Relaxed structures from a DFT study of an ordered monolayer of the thiol C12H26S (R-SH → RS* + ½ H2, R = dodecyl) on bare Ru(0001)

They can include metastable forms, forms that only their symmetry keeps from distorting, and reference structures, such as a clean host or a free molecule. Many lattices were held, and may come from another functional. Learned potentials proposed many of the starting structures, and made any amorphous part.

A slab (12 C, 25 H, 12 Ru and 1 S atoms), relaxed in rev-vdW-DF2 with the first 6 atoms held:
50
Lattice="-4.0455 -2.3357 0 0 -4.6713 0 0 0 42" pbc="T T F"
Ru -2.697 -3.114 1
Ru 0 -3.114 1
Ru -1.349 -0.779 1
Ru -1.349 -3.893 3.126
Ru -2.697 -1.557 3.126
Ru 0 -1.557 3.126
Ru -2.696 -3.113 5.247
Ru -0.002 -3.113 5.267
Ru -1.345 -0.777 5.268
Ru -2.695 -1.577 7.326
Ru -1.341 -3.897 7.353
Ru -0.004 -1.562 7.351
S -2.707 -3.084 9.096
H -3.693 -6.288 10.698
C -2.78 -2.235 10.749
H -1.904 -1.563 10.757
H -3.662 -3.871 11.853
H -1.891 -3.838 11.895
C -2.79 -3.192 11.929
H -3.739 -6.465 13.283
C -2.834 -2.432 13.258
H -1.974 -1.735 13.308
H -3.679 -4.037 14.448
H -1.912 -3.974 14.469
C -2.82 -3.338 14.489
H -3.768 -6.586 15.815
C -2.861 -2.552 15.8
H -2.003 -1.851 15.832
H -3.714 -4.115 17.035
H -1.946 -4.081 17.033
C -2.843 -3.429 17.051
C -2.855 -2.618 18.346
H -3.744 -6.627 18.356
H -1.978 -1.94 18.36
H -3.73 -4.149 19.605
H -1.963 -4.14 19.602
C -2.85 -3.475 19.612
H -3.736 -6.654 20.907
C -2.85 -2.649 20.898
H -1.969 -1.977 20.902
H -3.731 -4.162 22.173
H -1.965 -4.177 22.151
C -2.843 -3.499 22.168
H -1.942 -1.999 23.436
H -3.705 -6.684 23.48
C -2.819 -2.674 23.455
H -1.888 -4.185 24.724
C -2.78 -3.536 24.716
H -3.664 -4.193 24.776
H -2.755 -2.922 25.629

A slab (12 C, 25 H, 12 Ru and 1 S atoms), relaxed in rev-vdW-DF2 with the first 6 atoms held:
50
Lattice="-4.0455 -2.3357 0 0 -4.6713 0 0 0 42" pbc="T T F"
Ru -2.697 -3.114 1
Ru 0 -3.114 1
Ru -1.349 -0.779 1
Ru -1.349 -3.893 3.126
Ru -2.697 -1.557 3.126
Ru 0 -1.557 3.126
Ru -2.694 -3.114 5.244
Ru -4.045 -5.446 5.265
Ru -1.345 -0.78 5.266
Ru -1.352 -3.891 7.336
Ru -2.698 -1.563 7.334
Ru -0.008 -1.562 7.35
S -2.624 -3.071 9.079
H -1.077 -2.151 10.624
C -2.053 -2.639 10.784
H -3.187 -5.492 10.908
H -1.9 -3.592 11.318
C -3.027 -6.405 11.511
H -4.01 -6.907 11.585
H -1.529 -0.883 12.818
C -2.512 -6.055 12.907
H -3.639 -4.227 13.174
H -2.321 -2.317 13.47
C -3.449 -5.17 13.72
H -0.387 -3.333 13.815
H -1.912 -4.362 15.004
C -2.894 -4.862 15.108
H -3.997 -3.036 15.479
H -2.688 -5.814 15.634
C -3.798 -4 15.983
H -0.737 -2.158 16.093
H -2.211 -3.252 17.244
C -3.194 -3.749 17.362
H -2.975 -4.723 17.842
H -0.226 -4.269 17.847
C -0.017 -0.584 18.302
H -1.002 -1.076 18.421
H -2.438 -2.231 19.549
C -3.417 -2.733 19.673
H -3.186 -3.729 20.099
H -0.436 -3.278 20.27
C -0.214 -4.284 20.674
H -1.196 -4.782 20.795
H -2.617 -5.966 21.908
C -3.582 -6.491 22.037
H -3.325 -2.828 22.407
H -0.644 -2.412 22.74
C -0.38 -3.427 23.08
H -1.323 -3.964 23.273
H -3.892 -5.668 24.038

A slab (12 C, 25 H, 12 Ru and 1 S atoms), relaxed in rev-vdW-DF2 with the first 6 atoms held:
50
Lattice="-4.0455 -2.3357 0 0 -4.6713 0 0 0 42" pbc="T T F"
Ru -2.697 -3.114 1
Ru 0 -3.114 1
Ru -1.349 -0.779 1
Ru -1.349 -3.893 3.126
Ru -2.697 -1.557 3.126
Ru 0 -1.557 3.126
Ru -2.699 -3.115 5.265
Ru -0.005 -3.118 5.255
Ru -1.348 -0.782 5.265
Ru -1.385 -3.916 7.338
Ru -4.041 -3.882 7.353
Ru -2.686 -1.562 7.353
S -2.724 -4.681 9.144
H -0.845 -4.606 10.643
H -1.74 -3.054 10.618
C -1.847 -4.149 10.703
H -2.753 -5.673 11.934
C -2.616 -4.574 11.943
H -3.633 -4.136 11.915
C -1.91 -4.154 13.236
H -1.768 -3.055 13.24
H -0.891 -4.589 13.259
H -2.822 -5.674 14.479
C -2.672 -4.576 14.493
H -3.688 -4.134 14.471
H -0.955 -4.618 15.811
C -1.972 -4.177 15.792
H -1.823 -3.078 15.808
H -2.886 -5.701 17.028
C -2.73 -4.604 17.048
H -3.744 -4.156 17.037
C -2.019 -4.217 18.345
H -1.003 -4.661 18.352
H -1.865 -3.119 18.366
H -2.924 -5.745 19.582
C -2.768 -4.648 19.605
H -3.782 -4.2 19.601
H -1.035 -4.715 20.899
C -2.048 -4.264 20.897
H -1.888 -3.167 20.915
H -2.953 -5.783 22.15
C -2.791 -4.686 22.165
H -3.802 -4.233 22.167
H -1.053 -4.765 23.443
C -2.057 -4.299 23.449
H -1.879 -3.207 23.452
H -2.98 -5.794 24.746
C -2.805 -4.705 24.718
H -3.79 -4.211 24.774
H -2.242 -4.433 25.625

A slab (24 C, 50 H, 28 Ru and 2 S atoms), relaxed in rev-vdW-DF2 with the first 14 atoms held:
104
Lattice="-9.4395 2.3357 0 0 -4.6713 0 0 0 42" pbc="T T F"
Ru -5.394 -3.114 1
Ru -2.697 -3.114 1
Ru 0 -3.114 1
Ru -6.742 -0.779 1
Ru -4.045 -0.779 1
Ru -1.349 -0.779 1
Ru -8.091 1.557 1
Ru -1.349 -3.893 3.126
Ru -8.091 -1.557 3.126
Ru -5.394 -1.557 3.126
Ru -2.697 -1.557 3.126
Ru 0 -1.557 3.126
Ru -6.742 0.779 3.126
Ru -4.045 0.779 3.126
Ru -4.044 -0.783 5.244
Ru -5.408 -3.111 5.27
Ru -2.694 -3.107 5.281
Ru -9.435 -0.778 5.263
Ru -6.751 -0.77 5.262
Ru -1.35 -0.792 5.282
Ru -8.1 1.56 5.272
Ru -1.338 -3.856 7.313
Ru -6.76 0.777 7.329
Ru -4.059 0.781 7.343
Ru -8.098 -1.558 7.376
Ru -5.431 -1.581 7.35
Ru -2.681 -1.582 7.376
Ru -0.001 -1.538 7.391
S -4.099 -0.782 9.041
S -8.698 1.941 9.339
H -1.371 -3.791 9.612
C -0.691 -4.357 10.293
H -5.571 1.115 10.612
H -1.252 -0.564 10.655
C -4.346 -0.646 10.866
H -6.49 -0.352 10.968
H -9.16 -0.237 11.025
H -4.418 -1.68 11.244
H -3.417 -0.19 11.245
C -5.563 0.193 11.226
C -0.253 -3.45 11.438
H -2.193 -2.506 11.591
H -8.971 -1.65 12.085
C -1.468 -3.006 12.264
H -6.72 -2.327 12.554
H -1.986 -3.904 12.655
C -5.521 0.549 12.716
H -4.565 1.066 12.933
H -7.635 0.91 13.033
H -0.639 -1.171 13.075
C -6.673 1.436 13.186
H -5.505 -0.378 13.322
C -1.145 -2.084 13.443
H -3.113 -1.186 13.575
H -0.42 -2.585 14.113
C -2.391 -1.695 14.244
H -2.902 -2.615 14.591
H -7.698 -1.026 14.557
C -6.521 -2.839 14.656
H -5.548 -2.325 14.794
H -8.613 -2.455 15.058
H -1.577 0.116 15.111
C -7.64 -1.941 15.18
H -6.467 0.918 15.278
C -2.103 -0.798 15.449
H -4.059 0.127 15.54
H -1.402 -1.315 16.132
C -3.362 -0.4 16.221
H -3.895 -1.315 16.549
C -7.451 -1.547 16.646
H -8.64 0.259 16.572
H -6.478 -1.03 16.762
H -0.098 -3.513 17.081
H -2.54 -3.278 17.115
C -8.567 -0.657 17.192
H -7.381 -2.464 17.263
C -3.08 0.482 17.439
H -5.027 -3.249 17.509
H -2.393 -0.05 18.126
C -4.344 0.887 18.197
H -4.888 -0.024 18.514
H -0.147 -0.814 18.599
C -8.364 -0.264 18.656
H -7.399 0.268 18.761
H -1.011 -2.266 19.119
H -3.519 -2.001 19.109
C -0.047 -1.728 19.217
H -8.274 -1.18 19.271
C -4.073 -2.908 19.421
H -6.006 -1.95 19.455
H -3.403 -3.446 20.119
C -5.347 -2.493 20.158
H -5.904 1.271 20.457
H -1.149 -4.256 20.648
C -9.278 1.007 20.679
H -8.335 1.578 20.768
H -4.519 -0.718 21.121
H -1.94 -1.078 21.205
C -0.998 -0.505 21.238
H -9.14 0.095 21.289
C -5.082 -1.628 21.389
H -6.02 -1.31 21.873
H -4.487 -2.176 22.139
H -0.823 -0.208 22.284

A slab (24 C, 50 H, 28 Ru and 2 S atoms), relaxed in rev-vdW-DF2 with the first 14 atoms held:
104
Lattice="-9.4395 2.3357 0 0 -4.6713 0 0 0 42" pbc="T T F"
Ru -5.394 -3.114 1
Ru -2.697 -3.114 1
Ru 0 -3.114 1
Ru -6.742 -0.779 1
Ru -4.045 -0.779 1
Ru -1.349 -0.779 1
Ru -8.091 1.557 1
Ru -1.349 -3.893 3.126
Ru -8.091 -1.557 3.126
Ru -5.394 -1.557 3.126
Ru -2.697 -1.557 3.126
Ru 0 -1.557 3.126
Ru -6.742 0.779 3.126
Ru -4.045 0.779 3.126
Ru -9.436 -0.782 5.248
Ru -4.047 -0.786 5.249
Ru -5.392 -3.118 5.284
Ru -2.696 -3.118 5.279
Ru -6.743 -0.786 5.263
Ru -1.344 -0.777 5.267
Ru -8.085 1.555 5.275
Ru -2.719 -1.545 7.335
Ru -6.741 0.807 7.319
Ru -4.046 0.786 7.349
Ru -1.341 -3.899 7.355
Ru -8.05 -1.583 7.368
Ru -5.43 -1.584 7.374
Ru -0.001 -1.544 7.353
S -4.074 -0.917 9.125
S -9.393 -0.785 9.063
H -3.286 -2.795 10.356
H -5.784 -2.837 10.638
C -3.845 -1.904 10.687
H -8.077 -1.53 10.928
C -9.073 -1.062 10.885
H -0.816 -0.521 10.902
H -3.202 -1.294 11.342
H -9.022 -0.062 11.348
H -1.685 -3.751 11.44
C -5.147 -2.295 11.365
C -0.712 -4.27 11.506
H -5.706 -1.392 11.675
H -4.307 0.588 12.229
C -4.844 -3.18 12.578
H -6.778 0.522 12.724
H -1.64 -1.718 13.042
C -0.405 0.057 12.967
H -8.881 1.852 13.025
H -4.142 -2.651 13.252
C -6.068 1.061 13.384
H -0.265 -3.68 13.547
C -1.499 -0.786 13.625
H -2.463 -0.244 13.571
H -6.606 -2.713 13.749
H -5.161 -0.726 14.192
C -5.686 0.174 14.569
H -7.605 -0.8 14.824
H -2.446 -2.916 15.122
H -0.237 -1.687 15.133
C -1.201 -1.147 15.08
H -4.947 0.711 15.197
C -6.862 -0.257 15.443
C -2.292 -2 15.727
H -3.255 -1.453 15.698
H -1.062 -0.219 15.669
H -7.384 0.641 15.828
H -5.919 -2.037 16.229
C -6.436 -1.138 16.617
H -8.347 -2.115 16.914
H -1.007 -2.937 17.19
C -1.973 -2.396 17.167
H -5.684 -0.596 17.224
H -3.211 0.5 17.2
C -7.593 -1.569 17.517
C -3.051 -3.264 17.816
H -4.015 -2.72 17.811
H -1.822 -1.482 17.775
H -8.11 -0.67 17.907
H -6.634 1.327 18.296
C -7.149 -2.445 18.687
H -9.051 1.241 19.009
H -1.745 -4.226 19.247
C -2.707 -3.678 19.247
H -6.391 -1.899 19.283
H -3.96 -0.771 19.292
C -8.295 1.796 19.602
H -2.538 -2.77 19.858
C -3.781 0.132 19.91
H -4.74 0.684 19.922
H -8.814 -1.978 19.989
H -7.321 0.034 20.385
C -7.839 0.93 20.777
H -0.317 -2.389 21.128
H -2.473 -0.864 21.312
C -3.421 -0.296 21.334
H -4.727 -2.043 21.402
H -7.085 1.486 21.364
C -8.988 0.504 21.691
H -3.222 0.603 21.945
C -4.512 -1.138 21.996
H -0.039 -0.955 22.143
H -5.453 -0.569 22.084
H -8.638 -0.145 22.51
H -4.221 -1.463 23.007

A slab (24 C, 50 H, 28 Ru and 2 S atoms), relaxed in rev-vdW-DF2 with the first 14 atoms held:
104
Lattice="-9.4395 2.3357 0 0 -4.6713 0 0 0 42" pbc="T T F"
Ru -5.394 -3.114 1
Ru -2.697 -3.114 1
Ru 0 -3.114 1
Ru -6.742 -0.779 1
Ru -4.045 -0.779 1
Ru -1.349 -0.779 1
Ru -8.091 1.557 1
Ru -1.349 -3.893 3.126
Ru -8.091 -1.557 3.126
Ru -5.394 -1.557 3.126
Ru -2.697 -1.557 3.126
Ru 0 -1.557 3.126
Ru -6.742 0.779 3.126
Ru -4.045 0.779 3.126
Ru -0.003 -3.119 5.249
Ru -5.405 -3.117 5.269
Ru -2.695 -3.116 5.267
Ru -6.74 -0.763 5.257
Ru -4.042 -0.781 5.254
Ru -1.353 -0.779 5.258
Ru -8.079 1.551 5.265
Ru -5.43 -1.561 7.348
Ru -9.431 0.792 7.345
Ru -6.743 0.756 7.333
Ru -4.071 0.819 7.333
Ru -1.359 -3.891 7.355
Ru -8.081 -1.554 7.359
Ru -2.698 -1.578 7.35
S -4.014 -2.268 9.148
S -9.396 2.31 9.098
H -3.121 0.407 10.193
H -5.628 0.167 10.341
C -3.759 -3.448 10.568
H -0.809 -2.271 10.798
H -8.071 1.329 10.831
C -9.045 1.845 10.864
C -5.072 0.711 11.13
H -3.201 -2.869 11.32
H -5.704 -3.108 11.444
H -8.935 -1.879 11.419
C -0.706 -1.372 11.435
H -1.673 -0.838 11.37
H -4.221 -1.085 11.964
H -6.713 -1.215 12.345
C -4.794 -0.208 12.319
H -1.651 -3.556 12.879
C -0.434 -1.767 12.892
H -8.907 0.033 12.956
H -4.136 0.313 13.041
C -6.044 -0.685 13.052
H -2.507 -2.103 13.416
H -6.612 0.192 13.416
C -1.539 -2.638 13.49
H -0.317 -0.852 13.507
H -5.161 -2.488 13.855
C -5.7 -1.595 14.229
H -7.629 -2.567 14.389
C -1.298 -3.033 14.945
H -4.986 -1.07 14.893
H -2.515 -0.151 14.894
H -0.33 -3.565 15.029
C -6.909 -2.038 15.046
H -3.377 -3.379 15.441
H -7.442 -1.144 15.423
C -2.409 -3.912 15.519
H -1.197 -2.119 15.563
H -6.012 0.833 15.843
C -6.536 -2.938 16.221
H -8.467 0.777 16.424
H -5.803 -2.411 16.865
H -3.386 -1.441 16.919
H -1.201 -0.181 17.046
C -2.17 0.349 16.97
C -7.734 1.306 17.065
H -8.255 -2.464 17.442
C -3.276 -0.534 17.547
H -4.244 -0.001 17.482
H -2.067 -3.413 17.595
H -6.836 -0.492 17.866
C -7.352 0.413 18.244
H -9.281 -0.541 18.478
H -6.611 0.942 18.875
H -4.25 -2.725 18.972
C -3.017 -0.947 18.995
H -2.052 -1.486 19.054
C -8.542 -0.004 19.106
H -5.085 -1.275 19.539
H -9.061 0.901 19.478
C -4.121 -1.817 19.593
H -2.893 -0.038 19.616
H -7.636 -1.789 19.915
C -8.149 -0.885 20.292
H -0.654 -4.172 20.569
H -7.406 -0.347 20.909
C -3.85 -2.229 21.04
H -5.136 0.681 21.047
H -2.897 -2.788 21.083
C -9.339 -1.29 21.161
C -4.972 -3.075 21.641
H -0.393 -2.739 21.592
H -5.923 -2.517 21.658
H -3.697 -1.322 21.654
H -9.031 -1.942 21.994
H -4.744 -3.382 22.673

A slab (12 C, 25 H, 16 Ru and 1 S atoms), relaxed in rev-vdW-DF2 with the first 8 atoms held:
54
Lattice="2.697 4.6713 0 -2.697 4.6713 0 0 0 42" pbc="T T F"
Ru 0 1.557 1
Ru -1.348 3.893 1
Ru 1.348 3.893 1
Ru 0 6.228 1
Ru 0 3.114 3.126
Ru -1.349 5.45 3.126
Ru 1.348 5.45 3.126
Ru 0 7.786 3.126
Ru 0.01 1.563 5.259
Ru -1.346 3.895 5.253
Ru 1.347 3.897 5.285
Ru 0.003 6.226 5.284
Ru 0.006 7.791 7.303
Ru -0.002 3.128 7.363
Ru -1.335 5.443 7.363
Ru 1.331 5.44 7.35
S 0.151 1.641 9.149
H 0.008 5.475 10.345
H 1.607 3.086 10.393
C 1.076 2.165 10.687
C -0.662 5.764 11.177
H 0.305 2.418 11.433
H -1.223 4.853 11.461
H 0.709 7.187 12.049
H 1.843 4.936 12.086
C 0.164 6.274 12.362
C 1.162 5.249 12.901
H 0.62 4.333 13.21
H -0.51 6.592 13.181
H -0.174 2.019 13.771
H -1.738 4.43 13.864
C 1.974 5.778 14.082
C -2.431 4.767 14.659
H 1.282 6.109 14.882
H -0.283 8.531 14.982
H -1.077 6.223 15.513
H 0.053 3.965 15.648
C -1.629 5.318 15.837
C -0.644 4.313 16.434
H 0.371 0.99 16.626
H -1.198 3.411 16.764
H 0.708 5.775 17.277
H 1.836 3.524 17.452
C 0.151 4.877 17.611
C 1.128 3.876 18.227
H -0.55 5.231 18.391
H 0.572 2.977 18.558
H -0.226 0.668 19.079
H 0.904 7.739 19.284
C 1.912 4.444 19.411
C 0.18 8.105 20.03
H 1.201 4.801 20.179
H -0.363 7.228 20.42
H -1.948 3.872 20.865

A slab (12 C, 25 H, 16 Ru and 1 S atoms), relaxed in rev-vdW-DF2 with the first 8 atoms held:
54
Lattice="-5.394 0 0 0 -4.6713 0 0 0 42" pbc="T T F"
Ru -2.697 -3.114 1
Ru 0 -3.114 1
Ru -4.045 -0.779 1
Ru -1.349 -0.779 1
Ru -4.045 -3.893 3.126
Ru -1.349 -3.893 3.126
Ru -2.697 -1.557 3.126
Ru 0 -1.557 3.126
Ru -5.386 -3.105 5.259
Ru -2.7 -3.13 5.256
Ru -4.043 -0.788 5.258
Ru -1.336 -0.79 5.265
Ru -1.325 -3.884 7.309
Ru -0.008 -1.584 7.327
Ru -4.037 -3.919 7.369
Ru -2.676 -1.55 7.369
S -3.409 -0.436 9.308
H -1.395 -3.688 9.609
C -2.064 -4.277 10.283
H -0.697 -1.262 10.406
H -2.586 -3.538 10.92
C -1.259 -0.604 11.098
H -5.044 -3.879 11.469
H -1.942 -1.257 11.673
C -0.289 -4.572 12.05
H -4.207 -1.473 12.117
H -0.862 -3.941 12.758
C -4.801 -0.873 12.834
H -3.245 -4.106 13.274
H -0.045 -1.595 13.38
C -3.871 -0.168 13.819
H -2.34 -1.698 13.906
H -4.479 -4.242 14.529
C -2.969 -1.116 14.609
H -1.475 -4.296 15.082
H -3.59 -1.862 15.14
C -2.074 -0.391 15.612
H -0.482 -1.857 15.679
H -2.709 -4.503 16.327
C -1.135 -1.314 16.39
H -5.086 -4.451 16.882
H -1.727 -2.093 16.908
C -0.272 -0.566 17.405
H -4.038 -1.993 17.484
H -0.93 -0.028 18.116
C -4.709 -1.463 18.189
H -3.302 -4.573 18.684
H -5.284 -2.253 18.708
C -3.87 -0.693 19.208
H -2.221 -2.119 19.32
H -4.546 -0.166 19.907
C -2.908 -1.582 19.995
H -3.455 -2.34 20.58
H -2.294 -0.994 20.697

A slab (12 C, 25 H, 16 Ru and 1 S atoms), relaxed in rev-vdW-DF2 with the first 8 atoms held:
54
Lattice="2.697 4.6713 0 -2.697 4.6713 0 0 0 42" pbc="T T F"
Ru 0 1.557 1
Ru -1.348 3.893 1
Ru 1.348 3.893 1
Ru 0 6.228 1
Ru 0 3.114 3.126
Ru -1.349 5.45 3.126
Ru 1.348 5.45 3.126
Ru 0 7.786 3.126
Ru -0.01 1.562 5.268
Ru -1.346 3.887 5.263
Ru 1.353 3.892 5.257
Ru 0.003 6.23 5.264
Ru -1.34 5.442 7.312
Ru -0.012 7.788 7.306
Ru 0.01 3.081 7.376
Ru 1.369 5.468 7.374
S -0.694 1.969 9.34
H -1.305 5.24 9.414
C -2.027 5.685 10.156
H -2.521 4.814 10.625
H -0.694 7.308 10.627
H 0.406 5.104 11.174
C -1.236 6.505 11.163
H 0.77 2.326 11.873
C -0.248 5.607 11.912
H -0.809 4.8 12.423
H 1.184 7.145 12.424
H 2.227 4.908 12.926
C 0.611 6.347 12.936
C 1.57 5.407 13.666
H -0.04 6.858 13.673
H 0.986 4.592 14.14
H 0.326 2.228 14.266
C -0.266 1.414 14.731
H -1.367 4.625 14.689
C -2.022 5.11 15.438
H -0.921 1.905 15.477
H 0.076 8.963 15.886
H -0.556 6.569 16.078
H 0.412 4.271 16.459
C -1.16 5.753 16.524
C -0.233 4.756 17.217
H 0.884 1.565 17.275
H -0.84 3.942 17.659
H 1.253 6.189 17.869
H 2.213 3.891 18.2
C 0.645 5.372 18.305
C 1.57 4.354 18.971
H 0.005 5.845 19.073
H 0.958 3.532 19.387
H 0.352 1.114 19.684
C 2.437 4.955 20.072
H -2.271 4.209 20.503
H 1.818 5.355 20.891
